Relaxed structures from a DFT study of Al on In's site next to C on O's site in In2O3 (Ia-3)

They can include metastable forms, forms that only their symmetry keeps from distorting, and reference structures, such as a clean host or a free molecule. Many lattices were held, and may come from another functional. Learned potentials proposed many of the starting structures, and made any amorphous part.

A supercell with the defect (1 Al, 1 C, 31 In and 47 O atoms, charge +4), relaxed in HSE06:
80
Lattice="0 10.157 0 0 0 -10.157 -10.157 0 0" pbc="T T T"
In -7.611 2.912 -10.154
In -4.983 0.011 -10.069
In -2.576 2.244 -10.124
In -5.098 5.108 -10.134
In -0.026 5.075 -10.11
In -2.566 7.273 -10.112
In -7.666 7.933 -10.134
In -0.115 0.045 -10.035
O -6.525 1.325 -9.197
O -3.694 3.755 -9.167
O -8.752 6.42 -9.184
O -1.458 8.823 -9.149
O -6.092 8.749 -8.886
O -1.028 1.475 -8.783
O -9.191 3.65 -8.819
O -4.128 6.509 -8.832
O -8.842 9.189 -8.789
O -3.758 1.008 -8.68
O -6.44 4.105 -8.744
O -1.351 6.063 -8.7
In -5.12 2.551 -7.947
In -0.02 7.606 -7.948
In -7.312 0.001 -7.627
In -2.232 0.01 -7.623
In -7.978 5.057 -7.64
In -2.895 5.062 -7.625
In -0.043 2.6 -7.278
In -5.09 7.581 -7.318
O -6.382 5.983 -6.56
O -3.744 9.114 -6.579
O -1.35 4.133 -6.482
O -8.861 0.964 -6.446
O -6.084 1.365 -6.358
O -4.121 3.606 -6.414
O -9.161 6.518 -6.41
O -0.962 8.749 -6.397
O -1.506 1.38 -6.081
O -3.661 6.383 -6.07
O -8.748 3.754 -6.017
O -6.57 8.8 -6.001
In -7.498 7.134 -5.172
In -4.932 10.125 -5.181
In -0.166 0.12 -5.135
In -7.655 2.19 -5.108
In -2.553 2.911 -5.078
In -5.059 5.002 -5.117
In -0.013 5.118 -5.094
In -2.502 7.879 -5.136
O -3.662 1.344 -4.081
O -1.418 6.398 -4.072
O -6.499 3.57 -4.045
O -0.931 3.664 -3.752
O -5.998 6.392 -3.774
O -3.968 8.699 -3.787
O -3.708 4.125 -3.659
O -8.761 6.333 -3.655
O -9.188 1.211 -3.645
O -1.165 9.178 -3.641
O -6.249 0.649 -3.527
In -4.96 2.637 -2.802
In -0.104 7.559 -2.776
C -6.806 10.156 -2.582
In -7.274 5.113 -2.527
In -2.198 5.074 -2.518
In -2.866 10.151 -2.53
In -4.915 7.506 -2.299
Al -8.678 0.272 -2.228
In -0.089 2.646 -2.153
O -6.164 9.362 -1.824
O -8.827 4.149 -1.451
O -9.15 8.881 -1.498
O -1.339 0.973 -1.429
O -3.719 6.013 -1.402
O -4.106 1.425 -1.309
O -6.059 3.725 -1.332
O -0.99 6.508 -1.268
O -6.479 6.586 -1.043
O -3.671 8.804 -0.978
O -8.875 1.405 -0.905
O -1.461 3.769 -0.946

A supercell with the defect (1 Al, 1 C, 31 In and 47 O atoms, charge +4), relaxed in PBEsol:
80
Lattice="0 10.157 0 0 0 -10.157 -10.157 0 0" pbc="T T T"
In -4.981 0.002 -10.071
In -2.576 2.238 -10.126
In -5.107 5.11 -10.132
In -0.026 5.069 -10.105
In -2.566 7.266 -10.11
In -7.666 7.939 -10.146
In -0.11 0.041 -10.034
O -6.519 1.323 -9.205
O -3.698 3.753 -9.173
O -8.75 6.42 -9.189
O -1.454 8.816 -9.151
O -6.089 8.745 -8.884
O -1.025 1.475 -8.782
O -9.191 3.644 -8.816
O -4.132 6.506 -8.827
O -8.836 9.191 -8.786
O -3.754 1.005 -8.68
O -6.443 4.108 -8.742
O -1.353 6.057 -8.699
In -5.12 2.552 -7.953
In -0.016 7.605 -7.954
In -7.304 0.003 -7.63
In -2.223 0.011 -7.624
In -7.981 5.058 -7.636
In -2.901 5.063 -7.622
In -0.041 2.6 -7.27
In -5.095 7.583 -7.312
O -6.39 5.986 -6.555
O -3.734 9.112 -6.58
O -8.854 0.96 -6.452
O -1.35 4.141 -6.478
O -6.078 1.374 -6.36
O -4.123 3.61 -6.417
O -9.163 6.522 -6.411
O -0.954 8.749 -6.401
O -1.503 1.382 -6.077
O -3.669 6.387 -6.063
O -8.746 3.752 -6.01
O -6.558 8.814 -5.999
In -7.506 7.154 -5.167
In -4.924 10.136 -5.186
In -0.155 0.115 -5.137
In -7.653 2.183 -5.098
In -2.552 2.92 -5.077
In -5.07 5.004 -5.117
In -0.006 5.121 -5.088
In -2.499 7.885 -5.137
O -3.66 1.353 -4.084
O -1.422 6.402 -4.072
O -6.498 3.582 -4.046
O -6.001 6.408 -3.773
O -3.971 8.712 -3.787
O -9.194 1.23 -3.656
O -0.932 3.67 -3.75
O -3.712 4.136 -3.66
O -8.767 6.314 -3.655
O -1.168 9.183 -3.637
O -6.253 0.663 -3.531
In -4.959 2.636 -2.804
In -0.104 7.555 -2.777
C -6.818 10.145 -2.594
In -7.274 5.112 -2.53
In -2.195 5.07 -2.515
In -2.863 10.152 -2.532
In -4.909 7.505 -2.298
Al -8.696 0.258 -2.243
In -0.083 2.646 -2.155
O -6.177 9.353 -1.82
O -9.158 8.864 -1.485
O -1.332 0.968 -1.43
O -8.825 4.149 -1.445
O -3.719 6.004 -1.396
O -4.106 1.412 -1.314
O -6.058 3.719 -1.334
O -0.99 6.497 -1.266
O -6.475 6.581 -1.044
O -3.67 8.797 -0.978
O -8.864 1.397 -0.904
O -1.46 3.763 -0.939
In -7.611 2.91 0

A supercell with the defect (1 Al, 1 C, 31 In and 47 O atoms, charge +4), relaxed in RPBE:
80
Lattice="0 10.157 0 0 0 -10.157 -10.157 0 0" pbc="T T T"
In -2.576 2.232 -10.126
In -5.115 5.115 -10.129
In -0.024 5.061 -10.102
In -2.566 7.26 -10.107
In -4.981 10.147 -10.07
In -0.103 0.042 -10.037
O -6.526 1.311 -9.217
O -3.69 3.758 -9.182
O -8.734 6.413 -9.198
O -1.463 8.821 -9.161
O -6.089 8.729 -8.883
O -1.017 1.486 -8.787
O -9.189 3.628 -8.818
O -4.139 6.518 -8.827
O -8.839 9.194 -8.78
O -3.759 0.998 -8.668
O -6.44 4.113 -8.727
O -1.347 6.048 -8.686
In -5.122 2.551 -7.957
In -0.013 7.603 -7.963
In -7.302 0.006 -7.632
In -2.217 0.01 -7.623
In -7.984 5.063 -7.629
In -2.906 5.06 -7.621
In -0.037 2.598 -7.262
In -5.105 7.582 -7.304
O -6.402 6.003 -6.55
O -3.742 9.112 -6.594
O -8.855 0.956 -6.467
O -1.342 4.148 -6.486
O -6.073 1.394 -6.356
O -4.128 3.597 -6.411
O -9.171 6.545 -6.399
O -0.946 8.731 -6.399
O -1.504 1.369 -6.066
O -3.669 6.378 -6.055
O -8.73 3.759 -5.997
O -6.588 8.852 -5.97
In -4.921 10.148 -5.19
In -0.135 0.093 -5.143
In -7.653 2.175 -5.087
In -2.546 2.922 -5.076
In -5.085 5.001 -5.119
In 0 5.126 -5.083
In -7.524 7.19 -5.149
In -2.503 7.881 -5.143
O -3.648 1.353 -4.085
O -1.434 6.397 -4.073
O -6.51 3.591 -4.042
O -0.918 3.656 -3.759
O -6.003 6.429 -3.78
O -3.979 8.709 -3.796
O -9.188 1.227 -3.663
O -3.716 4.145 -3.654
O -8.77 6.313 -3.641
O -1.16 9.189 -3.63
O -6.258 0.676 -3.517
In -4.96 2.633 -2.801
In -0.107 7.555 -2.779
C -6.838 10.129 -2.605
In -7.273 5.112 -2.534
In -2.19 5.065 -2.513
In -2.859 10.15 -2.537
Al -8.705 0.241 -2.258
In -4.905 7.501 -2.301
In -0.072 2.639 -2.16
O -6.196 9.346 -1.815
O -8.83 4.152 -1.457
O -9.155 8.854 -1.489
O -1.315 0.958 -1.447
O -3.72 5.992 -1.4
O -4.107 1.413 -1.308
O -6.055 3.705 -1.327
O -0.98 6.505 -1.255
O -6.48 6.573 -1.044
O -3.66 8.796 -0.981
O -8.833 1.378 -0.915
O -1.462 3.758 -0.938
In -7.608 2.906 -0.003
In -7.667 7.947 -0.005

A supercell with the defect (1 Al, 1 C, 31 In and 47 O atoms, charge +4), relaxed in r2SCAN:
80
Lattice="0 10.157 0 0 0 -10.157 -10.157 0 0" pbc="T T T"
In -7.612 2.908 -10.155
In -4.982 0 -10.072
In -2.575 2.238 -10.126
In -5.106 5.11 -10.133
In -0.025 5.069 -10.107
In -2.566 7.265 -10.11
In -7.664 7.94 -10.146
In -0.111 0.04 -10.038
O -6.522 1.32 -9.207
O -3.693 3.754 -9.177
O -8.747 6.42 -9.193
O -1.456 8.816 -9.156
O -6.086 8.741 -8.882
O -1.023 1.473 -8.783
O -9.193 3.643 -8.817
O -4.134 6.508 -8.828
O -8.838 9.194 -8.788
O -3.756 1 -8.679
O -6.442 4.11 -8.739
O -1.351 6.054 -8.697
In -5.119 2.551 -7.953
In -0.017 7.604 -7.954
In -7.308 0.004 -7.63
In -2.226 0.008 -7.624
In -7.979 5.059 -7.636
In -2.9 5.063 -7.623
In -0.042 2.598 -7.273
In -5.094 7.581 -7.312
O -6.393 5.991 -6.554
O -3.738 9.113 -6.58
O -8.857 0.959 -6.454
O -1.35 4.14 -6.483
O -6.078 1.378 -6.358
O -4.128 3.609 -6.417
O -9.167 6.522 -6.408
O -0.953 8.744 -6.401
O -1.503 1.379 -6.075
O -3.667 6.384 -6.06
O -8.745 3.753 -6.008
O -6.567 8.818 -5.993
In -7.509 7.157 -5.163
In -4.927 10.136 -5.184
In -0.155 0.111 -5.138
In -7.653 2.184 -5.098
In -2.554 2.917 -5.081
In -5.072 5.004 -5.117
In -0.009 5.119 -5.088
In -2.502 7.881 -5.136
O -3.658 1.352 -4.087
O -1.424 6.398 -4.071
O -6.503 3.582 -4.043
O -0.929 3.66 -3.754
O -6.001 6.409 -3.775
O -3.976 8.709 -3.788
O -3.712 4.136 -3.66
O -8.767 6.321 -3.65
O -9.189 1.213 -3.647
O -1.175 9.182 -3.643
O -6.239 0.666 -3.515
In -4.961 2.635 -2.801
In -0.107 7.56 -2.778
C -6.813 10.151 -2.585
In -7.275 5.112 -2.529
In -2.197 5.069 -2.516
In -2.864 10.152 -2.534
In -4.911 7.505 -2.3
Al -8.682 0.265 -2.236
In -0.084 2.642 -2.156
O -6.169 9.359 -1.815
O -9.156 8.88 -1.497
O -1.336 0.967 -1.431
O -8.827 4.149 -1.45
O -3.719 6.004 -1.4
O -4.107 1.417 -1.311
O -6.056 3.716 -1.33
O -0.982 6.504 -1.264
O -6.48 6.58 -1.044
O -3.667 8.796 -0.977
O -8.863 1.396 -0.91
O -1.459 3.763 -0.942
